Relaxed crystal structures

Ni3Si2 (Cmcm), relaxed in r2SCAN:
{"group": "Cmcm", "cell": {"a": 12.102, "b": 10.698, "c": 6.871}, "sites": [["Ni", "4a", 0, 0, 0], ["Ni", "4c", 0, 0.3824, 0.25], ["Ni", "8f", 0, 0.2343, 0.562], ["Ni", "8g", 0.1812, 0.5033, 0.25], ["Ni", "8g", 0.1965, 0.7529, 0.25], ["Ni", "16h", 0.1723, 0.1183, 0.0603], ["Si", "4c", 0, 0.1553, 0.25], ["Si", "4c", 0, 0.5926, 0.25], ["Si", "8g", 0.1185, 0.9428, 0.25], ["Si", "16h", 0.152, 0.3409, 0.0425]]}

Sc6Co8Ni8Si7 (Fm-3m), relaxed in r2SCAN:
{"group": "Fm-3m", "cell": {"a": 11.373}, "sites": [["Sc", "24e", 0.2095, 0, 0], ["Ni", "32f", 0.3808, 0.3808, 0.3808], ["Co", "32f", 0.1734, 0.1734, 0.1734], ["Si", "4b", 0.5, 0.5, 0.5], ["Si", "24d", 0, 0.25, 0.25]]}

Sc6Ni12Pt4Si7 (F-43m), relaxed in r2SCAN:
{"group": "F-43m", "cell": {"a": 11.627}, "sites": [["Sc", "24f", 0.2204, 0, 0], ["Ni", "16e", 0.3842, 0.3842, 0.3842], ["Ni", "16e", 0.6199, 0.6199, 0.6199], ["Pt", "16e", 0.1604, 0.1604, 0.1604], ["Ni", "16e", 0.8287, 0.8287, 0.8287], ["Si", "4b", 0.5, 0.5, 0.5], ["Si", "24g", 0.9908, 0.25, 0.25]]}

Sc6Ni12IrPt3Si7 (R3m), relaxed in r2SCAN:
{"group": "R3m", "cell": {"a": 8.204, "c": 20.16}, "sites": [["Sc", "9b", 0.1442, 0.8558, 0.0733], ["Sc", "9b", 0.8532, 0.1468, 0.926], ["Ni", "3a", 0, 0, 0.3844], ["Ni", "9b", 0.5116, 0.4884, 0.8716], ["Ni", "3a", 0, 0, 0.6186], ["Ni", "9b", 0.4934, 0.5066, 0.1263], ["Ir", "3a", 0, 0, 0.1601], ["Pt", "9b", 0.2138, 0.7862, 0.9459], ["Ni", "3a", 0, 0, 0.828], ["Ni", "9b", 0.7704, 0.2296, 0.0564], ["Si", "3a", 0, 0, 0.4995], ["Si", "9b", 0.8287, 0.1713, 0.1626], ["Si", "9b", 0.1719, 0.8281, 0.3365]]}

Sc6Ni13Pt3Si7 (R3m), relaxed in r2SCAN:
{"group": "R3m", "cell": {"a": 8.151, "c": 20.113}, "sites": [["Sc", "9b", 0.1408, 0.8592, 0.0733], ["Sc", "9b", 0.8558, 0.1442, 0.9282], ["Ni", "3a", 0, 0, 0.3864], ["Ni", "9b", 0.5093, 0.4907, 0.8705], ["Ni", "3a", 0, 0, 0.6217], ["Ni", "9b", 0.4924, 0.5076, 0.1279], ["Ni", "3a", 0, 0, 0.1671], ["Pt", "9b", 0.2159, 0.7841, 0.9468], ["Ni", "3a", 0, 0, 0.8301], ["Ni", "9b", 0.7725, 0.2275, 0.0589], ["Si", "3a", 0, 0, 0.5025], ["Si", "9b", 0.832, 0.168, 0.1642], ["Si", "9b", 0.1722, 0.8278, 0.3382]]}

Sc6Ni13Pt3Si7 (R3m), relaxed in r2SCAN:
{"group": "R3m", "cell": {"a": 8.206, "c": 19.807}, "sites": [["Sc", "9b", 0.1405, 0.8595, 0.07], ["Sc", "9b", 0.8569, 0.1431, 0.9309], ["Pt", "3a", 0, 0, 0.3827], ["Ni", "9b", 0.5105, 0.4895, 0.8765], ["Ni", "3a", 0, 0, 0.622], ["Ni", "9b", 0.4899, 0.5101, 0.127], ["Pt", "3a", 0, 0, 0.1669], ["Ni", "9b", 0.2226, 0.7774, 0.9446], ["Pt", "3a", 0, 0, 0.8347], ["Ni", "9b", 0.7754, 0.2246, 0.056], ["Si", "3a", 0, 0, 0.5058], ["Si", "9b", 0.8332, 0.1668, 0.1671], ["Si", "9b", 0.1697, 0.8303, 0.3328]]}
